Relaxed point defects in Sr3BN3 (P63/m)

Each is one defect in a periodic cell, named by the atoms that it adds and removes. Nearby atoms may have rearranged, and its site needn't be the most stable one. Unless it was free, the lattice is the bulk crystal's, which may come from another functional.

One N vacancy (B12N35Sr36, charge +3), loosely relaxed in r2SCAN:
83
Lattice="0 0 10.5182 10.891 6.2879 0 0 12.5759 0" pbc="T T T"
Sr 1.761 1.584 1.312
B 0.439 3.882 1.312
Sr 4.441 3.962 1.312
B 7.242 4.232 1.313
N 1.661 4.451 1.313
N 6.356 5.467 1.312
Sr 8.44 6.767 1.311
Sr 1.47 6.935 1.311
Sr 5.233 8.086 1.313
N 3.001 9.077 1.314
N 10.282 9.321 1.311
Sr 0.799 10.274 1.312
Sr 7.858 10.262 1.312
B 3.661 10.469 1.313
N 5.193 10.596 1.312
N 2.781 11.724 1.313
Sr 4.935 13.038 1.313
Sr 8.873 14.579 1.314
N 6.639 15.405 1.314
N 8.774 16.965 1.313
N 0.837 7.069 3.814
N 2.067 1.939 3.894
B 3.611 2.087 3.92
N 4.24 3.482 3.941
N 8.177 7.168 3.915
N 5.761 8.255 3.937
B 7.278 8.406 3.908
N 0.597 9.717 3.925
N 7.92 9.824 3.871
N 4.494 13.418 3.922
N 9.321 14.481 3.912
B 10.847 14.619 3.885
Sr 2.013 4.449 3.986
Sr 6.052 5.816 3.96
Sr 2.83 8.597 3.983
Sr 10.133 8.621 3.978
Sr 5.622 10.742 3.97
Sr 2.414 12.075 3.989
Sr 6.462 14.887 3.955
Sr 9.264 17.036 3.973
Sr 9.623 12.053 4.098
Sr 1.627 1.855 6.572
Sr 4.428 3.983 6.573
B 7.253 4.227 6.573
N 1.485 4.38 6.57
N 6.37 5.475 6.571
Sr 1.18 6.816 6.573
Sr 8.483 6.785 6.571
Sr 5.228 8.11 6.572
N 2.962 9.073 6.572
N 10.239 9.108 6.57
Sr 7.978 10.221 6.571
Sr 0.747 10.271 6.572
B 3.612 10.474 6.572
B 10.865 10.494 6.571
N 5.137 10.614 6.572
N 2.726 11.724 6.572
N 9.952 11.752 6.573
Sr 4.851 13.06 6.571
Sr 8.849 14.462 6.573
N 6.622 15.405 6.573
N 8.788 16.943 6.573
Sr 9.623 12.052 9.046
N 2.067 1.939 9.249
B 3.611 2.086 9.224
N 4.24 3.482 9.202
Sr 2.015 4.448 9.156
Sr 6.051 5.815 9.184
N 8.176 7.167 9.229
N 5.76 8.255 9.208
B 7.278 8.405 9.235
Sr 2.831 8.599 9.161
Sr 10.133 8.62 9.162
N 0.598 9.716 9.22
Sr 5.623 10.741 9.173
Sr 2.413 12.074 9.157
N 4.494 13.417 9.225
N 9.323 14.48 9.236
Sr 6.461 14.89 9.19
Sr 9.266 17.035 9.171
N 0.839 7.069 9.327
N 7.919 9.823 9.27
B 10.848 14.618 9.26

One N vacancy (B12N35Sr36, charge +1), relaxed in r2SCAN:
83
Lattice="0 0 10.5182 10.891 6.2879 0 0 12.5759 0" pbc="T T T"
Sr 1.78 1.575 1.311
B 0.333 3.804 1.312
Sr 4.435 3.974 1.311
B 7.225 4.261 1.313
N 1.553 4.396 1.31
N 6.337 5.504 1.314
Sr 8.471 6.797 1.316
Sr 1.387 6.88 1.309
Sr 5.228 8.062 1.314
N 2.962 9.055 1.313
N 10.272 9.124 1.315
Sr 7.883 10.244 1.31
Sr 0.779 10.282 1.312
B 3.641 10.439 1.313
N 5.161 10.561 1.313
N 2.779 11.714 1.314
Sr 4.994 13.014 1.315
Sr 8.835 14.547 1.31
N 6.61 15.443 1.31
N 8.756 16.984 1.314
N 2.08 1.941 3.91
B 3.618 2.093 3.927
N 4.24 3.493 3.943
N 0.852 7.103 3.851
N 8.173 7.138 3.944
B 7.281 8.382 3.937
N 0.634 9.762 3.939
N 7.919 9.787 3.912
Sr 5.65 10.743 3.946
N 4.509 13.429 3.924
B 10.868 14.669 3.919
Sr 6.473 14.898 3.937
Sr 1.999 4.446 3.978
Sr 6.05 5.809 3.951
N 5.757 8.244 3.953
Sr 2.84 8.611 3.958
Sr 10.125 8.596 3.979
Sr 2.422 12.072 3.975
Sr 9.584 12.113 4.035
N 9.35 14.541 3.961
Sr 9.276 17.06 3.952
Sr 1.637 1.848 6.571
Sr 4.417 3.973 6.57
B 7.246 4.225 6.573
N 1.503 4.375 6.571
N 6.353 5.467 6.573
Sr 1.191 6.806 6.572
Sr 8.464 6.784 6.573
Sr 5.238 8.113 6.571
N 2.978 9.089 6.572
N 10.26 9.101 6.569
Sr 8.016 10.214 6.571
Sr 0.761 10.264 6.571
B 3.621 10.488 6.573
B 10.873 10.498 6.571
N 5.146 10.628 6.574
N 2.731 11.738 6.574
N 9.963 11.744 6.572
Sr 4.863 13.069 6.572
Sr 8.852 14.471 6.571
N 6.616 15.4 6.572
N 8.776 16.948 6.573
Sr 9.59 12.117 9.107
N 2.081 1.941 9.231
B 3.619 2.092 9.216
N 4.241 3.491 9.199
Sr 1.998 4.448 9.164
Sr 6.05 5.808 9.192
N 8.174 7.138 9.2
N 5.757 8.244 9.191
B 7.281 8.382 9.207
Sr 2.842 8.613 9.187
Sr 10.127 8.601 9.168
N 0.636 9.765 9.21
N 7.919 9.786 9.233
Sr 5.652 10.743 9.201
Sr 2.418 12.074 9.17
N 4.51 13.427 9.222
N 9.355 14.542 9.182
B 10.873 14.672 9.224
Sr 6.472 14.9 9.209
Sr 9.277 17.059 9.197
N 0.857 7.106 9.281

One Sr vacancy (B12N36Sr35, charge -2), relaxed in r2SCAN:
83
Lattice="0 0 10.5182 10.891 6.2879 0 0 12.5759 0" pbc="T T T"
Sr 4.294 3.862 1.309
B 7.215 4.195 1.311
N 1.47 4.452 1.307
N 6.316 5.43 1.31
Sr 1.202 6.838 1.309
Sr 8.468 6.787 1.312
Sr 5.284 8.054 1.311
N 3.036 8.959 1.31
N 10.183 9.222 1.309
Sr 0.79 10.219 1.309
Sr 8.007 10.33 1.309
B 3.68 10.364 1.309
N 5.197 10.553 1.31
B 10.845 10.572 1.31
N 2.776 11.558 1.31
N 9.934 11.859 1.31
Sr 4.724 13.039 1.308
Sr 8.875 14.425 1.311
N 6.61 15.367 1.311
N 8.751 16.935 1.31
Sr 10.193 8.605 3.775
Sr 2.365 12.18 3.838
N 4.327 3.501 3.943
Sr 2.034 4.377 3.871
Sr 6.042 5.769 3.931
N 8.193 7.122 3.919
B 7.296 8.368 3.94
Sr 2.842 8.641 3.937
N 0.617 9.816 3.927
N 7.914 9.765 3.942
Sr 5.647 10.714 3.934
Sr 9.697 12.105 3.936
N 4.566 13.403 3.924
B 10.881 14.698 3.95
Sr 6.499 14.879 3.923
Sr 9.258 17.048 3.934
N 0.889 7.18 3.967
N 5.764 8.205 3.96
N 9.356 14.544 3.951
B 3.683 14.675 4.001
N 2.203 1.968 4.166
Sr 1.526 1.828 6.569
Sr 4.385 3.94 6.57
B 7.254 4.223 6.569
N 1.49 4.363 6.566
N 6.357 5.461 6.569
Sr 1.227 6.768 6.57
Sr 8.479 6.83 6.567
Sr 5.25 8.106 6.571
N 2.996 9.046 6.569
N 10.212 9.125 6.569
Sr 0.786 10.238 6.569
Sr 8.048 10.274 6.569
B 3.614 10.453 6.568
B 10.856 10.515 6.568
N 5.14 10.617 6.568
N 2.711 11.684 6.567
N 9.968 11.778 6.57
Sr 4.756 13.046 6.571
Sr 8.879 14.436 6.569
N 6.64 15.395 6.57
N 8.787 16.961 6.569
N 2.204 1.968 8.96
B 3.682 14.675 9.133
N 4.327 3.501 9.195
Sr 6.038 5.769 9.208
N 8.193 7.12 9.22
N 0.889 7.181 9.17
N 5.765 8.205 9.181
B 7.296 8.366 9.199
Sr 2.842 8.638 9.201
N 0.618 9.815 9.21
N 7.913 9.764 9.195
Sr 5.649 10.717 9.203
Sr 9.699 12.104 9.204
N 4.567 13.404 9.214
N 9.354 14.543 9.189
B 10.88 14.698 9.189
Sr 6.498 14.878 9.217
Sr 9.259 17.046 9.204
Sr 2.037 4.377 9.263
Sr 2.368 12.179 9.299
Sr 10.193 8.608 9.362

One B vacancy (B11N36Sr36, charge -3), loosely relaxed in r2SCAN:
83
Lattice="0 0 10.5182 10.891 6.2879 0 0 12.5759 0" pbc="T T T"
Sr 1.628 2.086 1.315
Sr 4.459 3.901 1.314
B 7.259 4.196 1.314
N 2.132 4.603 1.313
N 6.322 5.411 1.313
Sr 1.023 6.658 1.314
Sr 8.392 6.769 1.313
Sr 5.177 8.074 1.315
N 10.185 8.395 1.315
N 2.963 9.104 1.315
Sr 8.247 10.125 1.314
Sr 0.773 10.334 1.314
B 3.633 10.48 1.315
N 5.155 10.584 1.316
N 2.777 11.743 1.314
N 9.454 12.124 1.314
Sr 4.936 13.024 1.315
Sr 8.921 14.493 1.315
N 6.677 15.354 1.315
N 8.781 16.974 1.313
Sr 2.088 4.504 3.884
Sr 5.982 5.77 3.931
N 5.701 8.203 3.947
Sr 10.119 8.518 3.882
Sr 2.801 8.607 3.893
N 0.623 9.823 3.947
Sr 5.672 10.7 3.897
Sr 2.425 12.14 3.896
Sr 9.579 12.135 3.882
N 4.569 13.408 3.945
Sr 6.537 14.874 3.932
Sr 9.265 17.087 3.93
N 2.164 1.979 3.976
N 4.341 3.477 4.015
N 8.104 7.073 4.015
N 0.837 7.169 3.973
B 7.244 8.321 3.977
N 7.892 9.709 3.974
N 9.339 14.597 4.014
B 3.691 14.68 3.976
B 10.853 14.712 3.976
Sr 1.634 1.886 6.574
Sr 4.426 3.938 6.574
B 7.259 4.201 6.573
N 1.525 4.372 6.571
N 6.346 5.432 6.571
Sr 1.171 6.762 6.574
Sr 8.458 6.773 6.574
Sr 5.23 8.129 6.575
N 2.99 9.092 6.574
N 10.285 9.075 6.576
Sr 8.077 10.21 6.574
Sr 0.791 10.274 6.575
B 3.628 10.488 6.574
B 10.889 10.488 6.573
N 5.158 10.624 6.574
N 2.742 11.739 6.573
N 9.972 11.718 6.573
Sr 4.864 13.043 6.573
Sr 8.894 14.442 6.572
N 6.652 15.368 6.575
N 8.784 16.946 6.572
N 4.339 3.476 9.13
N 8.102 7.073 9.13
N 9.337 14.596 9.131
N 2.163 1.978 9.172
Sr 5.981 5.77 9.215
N 0.835 7.168 9.175
N 5.699 8.202 9.204
B 7.242 8.321 9.171
N 7.891 9.709 9.175
N 0.621 9.822 9.202
N 4.568 13.408 9.206
B 3.69 14.679 9.171
B 10.851 14.711 9.171
Sr 6.535 14.876 9.216
Sr 9.266 17.089 9.215
Sr 2.089 4.505 9.262
Sr 10.116 8.515 9.264
Sr 2.799 8.606 9.254
Sr 5.671 10.699 9.252
Sr 2.423 12.138 9.251
Sr 9.579 12.133 9.265

One interstitial Sr atom (B12N36Sr37, charge +2), loosely relaxed in r2SCAN:
85
Lattice="0 0 10.5182 10.891 6.2879 0 0 12.5759 0" pbc="T T T"
Sr 10.407 6.469 0.103
N 10.406 8.891 1.211
Sr 8.101 10.183 1.215
N 10.057 11.562 1.246
N 8.781 17.245 1.22
B 0.092 4.071 1.28
N 1.598 4.294 1.345
B 7.248 4.349 1.311
Sr 1.211 6.701 1.329
Sr 5.14 8.132 1.328
N 2.956 9.066 1.326
B 3.574 10.47 1.286
N 5.092 10.615 1.271
N 2.667 11.721 1.266
Sr 4.854 13.001 1.269
Sr 8.931 14.594 1.257
N 6.733 15.506 1.257
Sr 1.865 1.884 1.395
Sr 4.436 3.948 1.357
N 6.249 5.502 1.42
Sr 0.827 10.129 1.41
Sr 8.036 7.015 1.624
N 7.887 9.707 3.797
N 9.368 14.53 3.82
N 0.888 7.119 3.932
B 0.004 8.372 3.917
Sr 10.131 8.554 3.92
Sr 5.641 10.699 3.875
Sr 2.417 12.086 3.942
Sr 9.668 12.084 3.857
N 4.542 13.425 3.85
Sr 6.499 14.903 3.906
Sr 9.279 17.065 3.941
N 2.132 1.946 4.005
N 4.283 3.496 3.992
Sr 2.019 4.444 4.018
N 5.708 8.193 3.951
B 7.229 8.343 3.995
Sr 2.854 8.589 4.013
N 0.639 9.765 3.982
B 3.654 14.672 3.957
Sr 5.96 5.751 4.105
N 8.11 7.098 4.125
N 10.255 9.105 6.433
Sr 8.02 10.261 6.451
B 10.879 10.501 6.52
N 5.182 10.604 6.539
N 2.766 11.712 6.512
N 9.983 11.742 6.52
Sr 4.883 13.037 6.499
Sr 8.887 14.357 6.456
N 8.805 16.882 6.483
Sr 1.621 1.822 6.557
Sr 1.214 6.769 6.593
Sr 8.54 6.768 6.623
Sr 5.273 8.114 6.631
N 3.01 9.073 6.647
Sr 0.782 10.258 6.554
B 3.652 10.467 6.562
N 6.647 15.344 6.556
B 7.281 16.739 6.577
Sr 4.436 3.938 6.655
N 1.508 4.341 6.66
N 6.41 5.412 6.73
Sr 10.206 8.968 8.983
Sr 9.098 16.844 9.011
N 7.95 9.861 9.106
Sr 2.492 12.03 9.111
N 2.065 1.866 9.22
Sr 2.064 4.431 9.243
N 0.856 7.196 9.228
B 7.411 8.444 9.223
Sr 2.769 8.657 9.223
Sr 5.672 10.71 9.158
Sr 9.637 12.136 9.161
N 4.523 13.364 9.173
N 9.31 14.493 9.164
B 3.614 14.591 9.212
B 10.832 14.695 9.215
Sr 6.446 14.844 9.173
N 4.236 3.409 9.252
Sr 6.189 5.82 9.299
N 8.415 7.25 9.331
N 5.912 8.209 9.274
N 0.522 9.849 9.254

One interstitial B atom (B13N36Sr36, charge +1), relaxed in r2SCAN:
85
Lattice="0 0 10.5182 10.891 6.2879 0 0 12.5759 0" pbc="T T T"
Sr 1.642 1.861 1.332
Sr 4.401 3.964 1.323
B 0.042 4.223 1.296
B 7.221 4.212 1.302
N 1.551 4.366 1.299
N 6.339 5.447 1.309
Sr 1.231 6.785 1.325
Sr 8.451 6.786 1.337
Sr 5.255 8.109 1.33
N 3.013 9.058 1.301
N 10.254 9.127 1.306
Sr 0.797 10.228 1.324
Sr 8.025 10.271 1.319
B 3.641 10.441 1.298
N 5.16 10.619 1.298
N 2.78 11.713 1.319
N 10.011 11.728 1.309
Sr 4.88 13.067 1.312
Sr 8.875 14.399 1.319
N 6.625 15.378 1.315
N 8.754 16.897 1.306
B 3.631 2.097 3.941
N 4.264 3.496 3.941
N 0.901 7.129 3.939
N 5.727 8.226 3.942
B 0.009 8.376 3.937
B 7.255 8.372 3.941
Sr 10.108 8.598 3.941
N 0.64 9.774 3.95
N 7.887 9.771 3.918
Sr 5.636 10.733 3.942
Sr 2.403 12.102 3.942
Sr 9.676 12.084 3.944
N 4.524 13.427 3.922
N 9.371 14.518 3.922
Sr 6.481 14.901 3.945
Sr 9.286 17.026 3.94
N 2.103 1.952 3.957
Sr 2.013 4.454 3.962
Sr 6.035 5.796 3.966
N 8.148 7.128 3.958
Sr 2.854 8.612 3.962
Sr 8.037 10.252 6.544
Sr 4.858 13.065 6.547
Sr 8.882 14.408 6.55
Sr 1.607 1.836 6.571
Sr 4.413 3.959 6.568
N 1.521 4.345 6.588
N 6.372 5.434 6.593
Sr 1.219 6.774 6.565
Sr 8.495 6.762 6.57
Sr 5.259 8.128 6.568
N 3.006 9.086 6.588
N 10.254 9.089 6.555
Sr 0.787 10.26 6.569
B 3.638 10.486 6.568
B 10.883 10.487 6.569
N 5.166 10.634 6.566
N 2.746 11.731 6.557
N 9.992 11.734 6.57
N 6.632 15.365 6.571
B 7.265 16.764 6.573
N 8.793 16.909 6.555
N 2.139 1.971 9.204
N 4.272 3.484 9.197
Sr 2.025 4.47 9.192
Sr 6.017 5.788 9.201
N 0.885 7.124 9.204
N 8.121 7.152 9.2
N 5.744 8.237 9.212
B 7.259 8.427 9.216
Sr 2.865 8.59 9.192
Sr 10.103 8.646 9.179
N 0.639 9.731 9.2
N 7.884 9.809 9.209
Sr 5.634 10.75 9.18
Sr 2.432 12.081 9.182
Sr 9.662 12.075 9.186
N 4.553 13.414 9.205
N 9.347 14.493 9.214
B 10.86 14.635 9.213
B 3.672 14.65 9.209
Sr 6.492 14.899 9.188
Sr 9.255 16.998 9.182
B 10.876 6.306 10.513

N in place of one B atom (B11N37Sr36, charge +2), relaxed in r2SCAN:
84
Lattice="0 0 10.5182 10.891 6.2879 0 0 12.5759 0" pbc="T T T"
Sr 1.694 1.736 1.317
Sr 4.471 3.947 1.312
B 7.261 4.192 1.315
N 1.353 4.338 1.314
N 6.367 5.433 1.315
Sr 8.44 6.729 1.316
Sr 1.281 6.9 1.313
Sr 5.225 8.115 1.313
N 2.984 9.09 1.315
N 10.333 9.248 1.316
Sr 7.91 10.246 1.315
Sr 0.779 10.282 1.317
B 3.631 10.485 1.314
N 10.89 10.489 1.315
N 5.164 10.619 1.315
N 10.096 11.594 1.316
N 2.749 11.743 1.314
Sr 4.882 13.051 1.314
Sr 8.868 14.464 1.316
N 6.635 15.37 1.316
N 8.785 16.918 1.315
N 2.074 1.957 3.902
B 3.61 2.105 3.92
N 4.238 3.509 3.918
N 0.899 7.096 3.905
N 8.181 7.145 3.92
N 5.761 8.246 3.935
B 0.003 8.348 3.921
B 7.284 8.391 3.92
N 0.629 9.743 3.933
N 7.92 9.796 3.903
N 4.498 13.44 3.938
N 9.364 14.483 3.922
Sr 2.003 4.458 3.995
Sr 6.051 5.811 3.96
Sr 2.849 8.618 3.968
Sr 10.126 8.606 3.995
Sr 5.642 10.736 3.966
Sr 2.409 12.09 3.964
Sr 9.663 12.074 3.994
Sr 6.467 14.9 3.96
Sr 9.278 17.008 3.959
Sr 1.638 1.837 6.572
Sr 4.426 3.965 6.576
B 0.001 4.195 6.574
B 7.26 4.195 6.575
N 1.528 4.35 6.573
N 6.373 5.445 6.575
Sr 1.215 6.788 6.574
Sr 8.483 6.76 6.572
Sr 5.25 8.125 6.576
N 2.994 9.086 6.575
N 10.267 9.082 6.573
Sr 8.033 10.237 6.574
Sr 0.777 10.254 6.572
B 3.629 10.485 6.574
N 5.159 10.628 6.574
N 2.74 11.734 6.574
N 9.995 11.725 6.575
Sr 4.858 13.063 6.574
Sr 8.872 14.422 6.575
N 6.625 15.374 6.575
N 8.79 16.914 6.574
N 2.073 1.957 9.246
B 3.609 2.104 9.228
N 4.237 3.507 9.229
Sr 2.009 4.465 9.153
Sr 6.041 5.812 9.191
N 0.898 7.099 9.243
N 8.181 7.144 9.229
N 5.764 8.245 9.214
B 0.002 8.35 9.227
B 7.286 8.39 9.228
Sr 2.852 8.611 9.181
Sr 10.125 8.611 9.15
N 0.629 9.744 9.214
N 7.921 9.797 9.244
Sr 5.64 10.733 9.182
Sr 2.415 12.089 9.182
Sr 9.665 12.075 9.156
N 4.498 13.439 9.212
N 9.363 14.484 9.229
Sr 6.465 14.904 9.189
Sr 9.274 17.006 9.189

B in place of one N atom (B13N35Sr36, charge -2), relaxed in r2SCAN:
84
Lattice="0 0 10.5182 10.891 6.2879 0 0 12.5759 0" pbc="T T T"
Sr 1.676 1.683 1.314
B 0.124 3.942 1.316
Sr 4.392 3.97 1.311
N 1.623 4.132 1.315
B 7.252 4.24 1.313
N 6.362 5.477 1.315
Sr 1.36 6.631 1.306
Sr 8.504 6.807 1.316
Sr 5.204 8.03 1.311
N 10.294 8.875 1.32
N 2.993 9.092 1.312
Sr 7.949 10.132 1.316
Sr 0.806 10.253 1.313
B 3.654 10.47 1.314
N 5.179 10.579 1.314
N 2.787 11.732 1.314
B 10.001 11.664 1.309
Sr 4.955 13.031 1.314
Sr 8.894 14.472 1.316
N 6.63 15.42 1.311
N 8.785 16.972 1.313
Sr 1.982 4.4 3.916
Sr 6.014 5.798 3.931
N 0.86 7.198 3.948
N 5.713 8.217 3.948
Sr 2.853 8.596 3.917
Sr 10.095 8.662 3.914
N 0.663 9.85 3.946
Sr 5.639 10.726 3.932
Sr 2.429 12.065 3.949
N 4.553 13.406 3.932
Sr 6.492 14.913 3.921
Sr 9.297 17.122 3.931
N 2.124 1.906 3.985
N 4.262 3.471 3.961
N 8.142 7.131 3.95
B 7.242 8.363 3.962
N 7.861 9.76 3.989
B 3.649 14.646 3.957
N 9.363 14.646 3.99
B 10.882 14.753 3.958
Sr 9.589 12.202 4.056
Sr 1.599 1.812 6.577
Sr 4.386 3.986 6.573
B 0.005 4.177 6.573
N 1.528 4.321 6.573
B 7.234 4.26 6.571
N 6.331 5.489 6.575
Sr 1.242 6.757 6.573
Sr 8.46 6.829 6.575
Sr 5.24 8.12 6.573
N 3.001 9.092 6.574
N 10.252 9.076 6.575
Sr 0.799 10.256 6.575
Sr 8.03 10.259 6.573
B 3.636 10.488 6.572
N 5.161 10.634 6.57
N 2.744 11.733 6.572
N 10.011 11.716 6.569
Sr 4.854 13.069 6.571
Sr 8.867 14.54 6.569
N 6.619 15.427 6.568
N 8.763 17 6.57
Sr 9.576 12.201 9.088
N 2.127 1.902 9.166
N 4.264 3.464 9.182
Sr 1.985 4.398 9.229
Sr 6.011 5.801 9.219
N 8.142 7.136 9.198
N 0.846 7.195 9.207
N 5.715 8.222 9.195
B 7.243 8.369 9.184
Sr 2.847 8.592 9.229
Sr 10.094 8.667 9.235
N 0.654 9.845 9.198
N 7.86 9.767 9.163
Sr 5.637 10.727 9.211
Sr 2.43 12.059 9.198
N 4.557 13.399 9.208
B 3.652 14.64 9.187
N 9.35 14.646 9.153
B 10.87 14.75 9.189
Sr 6.491 14.913 9.218
Sr 9.295 17.126 9.211
